Relaxed structures: I4/mmm La2BiO2(101) on Pm-3m TaIr3(100)

3 cells of La2BiO2(101) on 6 of TaIr3(100), with [1-1-1] along [010]; the film is strained by +3.5% and −2.1% in the plane and −0.4% along its normal. The learned potential PET-MAD placed the film on the substrate, for up to three pairs of terminations. DFT then relaxed up to 6 Å on each side of the interface, with the rest of the substrate held and the rest of the film rigid, and the same atoms of each slab alone.

The interface (9 Bi, 54 Ir, 18 La, 18 O and 18 Ta atoms), relaxed in r2SCAN+rVV10:
117
Lattice="-7.772 0 0 -3.886 -11.658 0 0 0 35.84" pbc="T T F"
Ir -7.769 -9.714 6.827
Ir -3.883 -9.714 6.827
Ir -9.711 -7.775 6.827
Ir -5.825 -7.775 6.827
Ir -7.769 -5.828 6.827
Ir -3.883 -5.828 6.827
Ir -5.825 -3.889 6.827
Ir -1.939 -3.889 6.827
Ir -7.769 -1.942 6.827
Ir -3.883 -1.942 6.827
Ir -5.825 -0.003 6.827
Ir -1.939 -0.003 6.827
Ta -7.771 -7.771 8.614
Ta -3.885 -7.771 8.614
Ta -7.771 -3.885 8.614
Ta -3.885 -3.885 8.614
Ta -7.771 0 8.614
Ta -3.885 0 8.614
Ir -9.716 -9.717 8.656
Ir -5.83 -9.717 8.656
Ir -5.83 -5.831 8.656
Ir -1.944 -5.831 8.656
Ir -5.83 -1.945 8.656
Ir -1.944 -1.945 8.656
Ir -7.772 -9.717 10.627
Ir -3.886 -9.717 10.627
Ir -9.715 -7.772 10.628
Ir -5.829 -7.772 10.628
Ir -7.772 -5.831 10.627
Ir -3.886 -5.831 10.627
Ir -5.829 -3.886 10.628
Ir -1.943 -3.886 10.628
Ir -7.772 -1.945 10.627
Ir -3.886 -1.945 10.627
Ir -5.829 0 10.628
Ir -1.943 0 10.628
Ta -3.885 -11.643 12.55
Ta -7.77 -7.775 12.538
Ta -3.885 -7.791 12.529
Ir -5.829 -5.821 12.544
Ir -1.943 -5.826 12.546
Ta -7.763 -3.866 12.526
Ta -3.896 -3.894 12.533
Ir -9.716 -9.729 12.566
Ir -5.821 -9.728 12.556
Ir -5.832 -1.935 12.572
Ir -1.942 -1.933 12.566
Ta -3.89 -0.005 12.554
Ir -5.813 -11.654 14.544
Ir -7.769 -9.681 14.494
Ir -9.731 -7.777 14.48
Ir -5.817 -7.776 14.463
Ir -7.761 -5.808 14.465
Ir -3.901 -5.84 14.473
Ir -5.822 -3.881 14.543
Ir -1.958 -3.873 14.484
Ir -3.901 -1.946 14.533
Ir -3.873 -9.713 14.553
Ir -7.771 -1.935 14.556
Ir -5.85 -0.009 14.571
Ta -7.768 -11.55 16.309
Ta -7.778 -7.677 16.314
Ir -5.795 -9.644 16.388
Ir -5.774 -5.908 16.362
Ir -1.957 -5.868 16.351
Ta -7.855 -3.957 16.367
Ta -3.787 -3.96 16.383
Ir -1.936 -1.982 16.427
Ir -9.751 -9.689 16.454
Ir -5.842 -1.976 16.465
Ta -0.059 -0.02 16.641
Ta -3.814 -7.722 16.807
Bi -3.877 -1.654 18.429
Bi -7.583 -9.427 18.489
Bi -5.949 -4.411 18.558
O -0.231 -0.094 18.639
O -3.663 -7.731 18.796
La -9.491 -6.169 19.33
La -10.725 -10.001 19.449
La -8.267 -2.308 19.48
O -1.979 -4.022 19.65
La -5.161 -7.284 20.773
La -6.415 -11.222 20.969
La -3.703 -3.517 21.01
O -4.722 -9.592 21.091
O -3.414 -5.875 21.2
O -1.959 -1.771 21.333
Bi -5.811 -0.527 22.098
Bi -8.649 -8.716 22.183
Bi -7.233 -4.733 22.218
O -4.635 -7.532 23.147
O -5.839 -11.373 23.231
O -3.201 -3.668 23.294
La -4.123 -9.789 23.515
La -2.837 -6.009 23.53
La -1.46 -2.058 23.602
La -7.609 -10.839 24.695
La -6.314 -6.953 24.695
La -5.018 -3.067 24.695
O -5.877 -9.258 25.127
O -4.581 -5.372 25.127
O -3.286 -1.486 25.127
Bi -9.803 -8.204 26.507
Bi -8.508 -4.318 26.507
Bi -7.213 -0.432 26.507
O -7.055 -11.041 27.068
O -5.76 -7.155 27.068
O -4.464 -3.269 27.068
La -5.329 -9.453 27.35
La -4.033 -5.567 27.35
La -2.738 -1.681 27.35
La -8.592 -10.546 28.595
La -7.296 -6.66 28.595
La -6.001 -2.774 28.595
O -6.98 -8.93 29.011
O -5.685 -5.044 29.011
O -4.39 -1.158 29.011

The strained slab of I4/mmm La2BiO2(101) alone (9 Bi, 18 La and 18 O atoms), relaxed in r2SCAN+rVV10:
45
Lattice="-7.772 0 0 -3.886 -11.658 0 0 0 23.04" pbc="T T F"
Bi -7.785 -8.736 6.703
Bi -6.503 -4.875 6.705
Bi -5.183 -0.949 6.701
O -4.921 -11.634 6.791
O -3.621 -7.751 6.795
O -2.344 -3.859 6.791
La -11.082 -10.008 6.987
La -9.794 -6.116 6.981
La -8.507 -2.233 6.968
La -6.448 -11.185 8.458
La -5.155 -7.3 8.452
La -3.864 -3.41 8.459
O -4.657 -9.607 8.837
O -3.362 -5.717 8.834
O -2.061 -1.837 8.832
Bi -8.545 -8.487 9.624
Bi -7.267 -4.629 9.625
Bi -5.944 -0.689 9.623
O -5.832 -11.382 10.801
O -4.54 -7.494 10.802
O -3.245 -3.605 10.8
La -2.788 -5.919 11.048
La -1.49 -2.032 11.049
La -4.079 -9.802 11.052
La -7.589 -10.804 12.181
La -6.294 -6.918 12.181
La -4.999 -3.032 12.181
O -5.857 -9.223 12.613
O -4.562 -5.337 12.613
O -3.266 -1.451 12.613
Bi -9.784 -8.168 13.994
Bi -8.488 -4.282 13.994
Bi -7.193 -0.396 13.994
O -7.035 -11.005 14.554
O -5.74 -7.119 14.554
O -4.445 -3.233 14.554
La -5.309 -9.418 14.836
La -4.013 -5.531 14.836
La -2.718 -1.645 14.836
La -8.572 -10.511 16.081
La -7.277 -6.625 16.081
La -5.981 -2.739 16.081
O -6.961 -8.895 16.497
O -5.665 -5.009 16.497
O -4.37 -1.123 16.497

The interface (9 Bi, 54 Ir, 18 La, 18 O and 18 Ta atoms), relaxed in r2SCAN+rVV10:
117
Lattice="-7.772 0 0 -3.886 -11.658 0 0 0 35.84" pbc="T T F"
Ir -9.713 -9.719 6.882
Ir -5.827 -9.719 6.882
Ta -7.767 -7.774 6.887
Ta -3.881 -7.774 6.887
Ir -9.713 -5.833 6.882
Ir -5.827 -5.833 6.882
Ta -7.767 -3.888 6.887
Ta -3.881 -3.888 6.887
Ir -5.827 -1.947 6.882
Ir -1.941 -1.947 6.882
Ta -7.767 -0.002 6.887
Ta -3.881 -0.002 6.887
Ir -7.77 -9.719 8.765
Ir -3.884 -9.719 8.765
Ir -9.713 -7.773 8.765
Ir -5.827 -7.773 8.765
Ir -7.77 -5.833 8.765
Ir -3.884 -5.833 8.765
Ir -5.827 -3.887 8.765
Ir -1.941 -3.887 8.765
Ir -7.77 -1.947 8.765
Ir -3.884 -1.947 8.765
Ir -5.827 -0.001 8.765
Ir -1.941 -0.001 8.765
Ir -9.716 -9.716 10.726
Ir -5.83 -9.716 10.726
Ir -5.83 -5.83 10.726
Ir -1.944 -5.83 10.726
Ir -5.83 -1.944 10.726
Ir -1.944 -1.944 10.726
Ta -7.771 -7.773 10.773
Ta -3.886 -7.773 10.773
Ta -7.772 -3.887 10.773
Ta -3.886 -3.887 10.773
Ta -3.886 -0.001 10.773
Ta 0 -0.001 10.773
Ir -7.769 -9.712 12.645
Ir -9.714 -7.766 12.647
Ir -7.767 -5.833 12.648
Ir -7.766 -1.941 12.649
Ir -3.89 -1.942 12.647
Ir -9.713 -11.653 12.653
Ir -3.886 -9.715 12.664
Ir -5.831 -7.78 12.668
Ir -3.899 -5.836 12.655
Ir -5.83 -3.891 12.662
Ir -1.941 -3.887 12.662
Ir -1.944 -0.01 12.654
Ir -5.853 -9.757 14.625
Ir -9.691 -9.702 14.602
Ir -9.713 -5.862 14.599
Ir -5.847 -5.83 14.62
Ir -5.827 -1.928 14.595
Ir -1.921 -1.927 14.619
Ta -3.902 -11.652 14.725
Ta -7.761 -7.763 14.693
Ta -3.906 -7.763 14.662
Ta -7.79 -3.883 14.707
Ta -3.886 -3.883 14.699
Ta -3.864 -0.055 14.684
Ir -7.776 -9.763 16.416
Ir -3.883 -9.692 16.427
Ir -9.723 -11.61 16.469
Ir -9.719 -7.78 16.501
Ir -5.834 -7.797 16.525
Ir -3.846 -5.853 16.454
Ir -7.828 -5.812 16.505
Ir -1.946 -3.895 16.457
Ir -5.828 -3.847 16.451
Ir -3.841 -1.954 16.467
Ir -7.796 -1.942 16.484
Ir -5.823 -11.657 16.576
Bi -5.857 -5.648 18.385
Bi -5.762 -1.796 18.444
Bi -7.929 -8.339 18.565
O -1.874 -0.135 19.006
La -3.943 -10.309 19.295
La -1.452 -2.456 19.323
La -2.618 -6.383 19.542
O -2.915 -4.145 19.466
O -4.114 -8.105 19.608
La -7.234 -11.337 20.815
La -4.556 -3.65 20.995
La -5.77 -7.555 21.063
O -2.934 -1.919 21.222
O -5.47 -9.899 21.267
O -4.081 -5.925 21.435
Bi -7.856 -4.491 22.133
Bi -9.257 -8.706 22.228
Bi -6.89 -1.193 22.167
O -6.702 -11.554 23.232
O -3.994 -3.795 23.313
O -5.281 -7.734 23.356
La -2.31 -2.177 23.523
La -4.902 -10.068 23.55
La -3.526 -6.117 23.643
La -8.366 -11.009 24.751
La -7.07 -7.123 24.751
La -5.775 -3.237 24.751
O -6.633 -9.428 25.183
O -5.338 -5.542 25.183
O -4.043 -1.656 25.183
Bi -10.56 -8.374 26.564
Bi -9.265 -4.488 26.564
Bi -7.969 -0.602 26.564
O -7.812 -11.21 27.124
O -6.516 -7.324 27.124
O -5.221 -3.438 27.124
La -6.085 -9.623 27.406
La -4.79 -5.737 27.406
La -3.494 -1.851 27.406
La -9.348 -10.716 28.651
La -8.053 -6.83 28.651
La -6.758 -2.944 28.651
O -7.737 -9.1 29.067
O -6.442 -5.214 29.067
O -5.146 -1.328 29.067

The interface (9 Bi, 54 Ir, 18 La, 18 O and 18 Ta atoms), relaxed in r2SCAN+rVV10:
117
Lattice="-7.772 0 0 -3.886 -11.658 0 0 0 34.56" pbc="T T F"
Ir -7.769 -9.714 6.529
Ir -3.883 -9.714 6.529
Ir -9.711 -7.775 6.529
Ir -5.825 -7.775 6.529
Ir -7.769 -5.828 6.529
Ir -3.883 -5.828 6.529
Ir -5.825 -3.889 6.529
Ir -1.939 -3.889 6.529
Ir -7.769 -1.942 6.529
Ir -3.883 -1.942 6.529
Ir -5.825 -0.003 6.529
Ir -1.939 -0.003 6.529
Ta -7.771 -7.771 8.316
Ta -3.885 -7.771 8.316
Ta -7.771 -3.885 8.316
Ta -3.885 -3.885 8.316
Ta -7.771 0 8.316
Ta -3.885 0 8.316
Ir -9.716 -9.717 8.358
Ir -5.83 -9.717 8.358
Ir -5.83 -5.831 8.358
Ir -1.944 -5.831 8.358
Ir -5.83 -1.945 8.358
Ir -1.944 -1.945 8.358
Ir -7.772 -9.717 10.33
Ir -3.886 -9.717 10.33
Ir -9.715 -7.772 10.33
Ir -5.829 -7.772 10.33
Ir -7.772 -5.831 10.33
Ir -3.886 -5.831 10.33
Ir -5.829 -3.886 10.33
Ir -1.943 -3.886 10.33
Ir -7.772 -1.945 10.33
Ir -3.886 -1.945 10.33
Ir -5.829 0 10.33
Ir -1.943 0 10.33
Ta -7.766 -7.773 12.24
Ta -3.887 -7.782 12.235
Ir -5.828 -5.827 12.242
Ta -7.775 -3.873 12.242
Ta -3.888 -3.888 12.241
Ta -3.888 -0.003 12.239
Ir -9.721 -9.725 12.258
Ir -5.819 -9.721 12.257
Ir -1.945 -5.824 12.253
Ir -5.832 -1.946 12.264
Ir -1.939 -1.931 12.261
Ta -0.002 -0.002 12.26
Ir -5.828 -11.653 14.24
Ir -7.753 -9.728 14.197
Ir -3.896 -9.711 14.245
Ir -9.724 -7.782 14.179
Ir -5.819 -7.769 14.199
Ir -7.752 -5.831 14.18
Ir -3.908 -5.836 14.202
Ir -5.836 -3.895 14.209
Ir -1.942 -3.86 14.2
Ir -3.89 -1.939 14.222
Ir -5.842 -0.02 14.211
Ir -7.783 -1.938 14.254
Ir -9.682 -9.712 16.03
Ta -7.718 -7.789 16.032
Ir -9.691 -5.822 15.959
Ir -5.856 -9.705 16.137
Ir -5.834 -5.861 16.143
Ta -3.948 -3.896 16.052
Ir -5.844 -1.945 16.138
Ir -2.01 -1.942 16.13
Ta -3.891 -0.013 16.102
Ta -7.769 -3.921 16.203
Ta -3.902 -11.605 16.259
Ta -3.807 -7.713 16.289
O -8.202 -3.857 18.09
O -3.314 -7.563 18.184
O -3.885 -11.486 18.263
La -9.099 -5.942 18.655
La -10.164 -9.707 18.782
La -7.202 -2.005 18.948
La -5.854 -10.845 19.556
La -4.908 -6.867 19.694
La -3.303 -2.899 19.678
O -3.133 -5.197 19.953
O -1.545 -1.497 20.035
O -4.355 -9.21 20.082
Bi -8.06 -8.077 21.123
Bi -5.285 -0.255 21.174
Bi -6.974 -4.482 21.292
O -5.45 -11.007 21.998
O -4.212 -7.074 21.977
O -2.913 -3.171 21.971
La -3.791 -9.384 22.391
La -2.527 -5.482 22.356
La -1.164 -1.609 22.445
La -7.141 -10.443 23.693
La -5.845 -6.557 23.693
La -4.55 -2.671 23.693
O -5.413 -8.858 23.963
O -4.118 -4.972 23.963
O -2.822 -1.086 23.963
Bi -9.244 -7.858 25.204
Bi -7.948 -3.972 25.204
Bi -6.653 -0.086 25.204
O -6.579 -10.633 25.94
O -5.284 -6.747 25.94
O -3.989 -2.861 25.94
La -4.822 -9.045 26.306
La -3.527 -5.159 26.306
La -2.231 -1.273 26.306
La -7.961 -10.221 27.776
La -6.665 -6.335 27.776
La -5.37 -2.449 27.776
O -6.361 -8.594 27.95
O -5.065 -4.708 27.95
O -3.77 -0.822 27.95
Bi -11.302 -11.492 28.114
Bi -10.006 -7.606 28.114
Bi -8.711 -3.72 28.114

The strained slab of I4/mmm La2BiO2(101) alone (9 Bi, 18 La and 18 O atoms), relaxed in r2SCAN+rVV10:
45
Lattice="-7.772 0 0 -3.886 -11.658 0 0 0 23.04" pbc="T T F"
O -4.306 -11.319 6.612
O -3.014 -7.429 6.611
O -1.717 -3.547 6.611
La -10.469 -9.698 7.033
La -9.175 -5.812 7.033
La -7.877 -1.926 7.034
La -5.986 -10.786 8.265
La -4.69 -6.9 8.265
La -3.395 -3.013 8.266
O -4.266 -9.194 8.534
O -2.97 -5.309 8.534
O -1.675 -1.423 8.534
Bi -8.033 -8.158 9.177
Bi -6.729 -4.253 9.184
Bi -5.436 -0.374 9.182
O -5.392 -10.991 10.46
O -4.099 -7.104 10.459
O -2.802 -3.22 10.46
La -3.674 -9.405 10.917
La -2.38 -5.516 10.917
La -1.084 -1.631 10.918
La -7.17 -10.41 12.032
La -5.875 -6.524 12.032
La -4.579 -2.638 12.032
O -5.443 -8.825 12.302
O -4.147 -4.939 12.302
O -2.852 -1.053 12.302
Bi -9.273 -7.824 13.543
Bi -7.978 -3.938 13.543
Bi -6.682 -0.052 13.543
O -6.609 -10.6 14.28
O -5.313 -6.714 14.28
O -4.018 -2.828 14.28
La -4.851 -9.012 14.645
La -3.556 -5.126 14.645
La -2.261 -1.24 14.645
La -7.99 -10.188 16.115
La -6.695 -6.302 16.115
La -5.4 -2.416 16.115
O -6.39 -8.561 16.29
O -5.095 -4.675 16.29
O -3.799 -0.789 16.29
Bi -11.331 -11.459 16.453
Bi -10.036 -7.573 16.453
Bi -8.74 -3.687 16.453
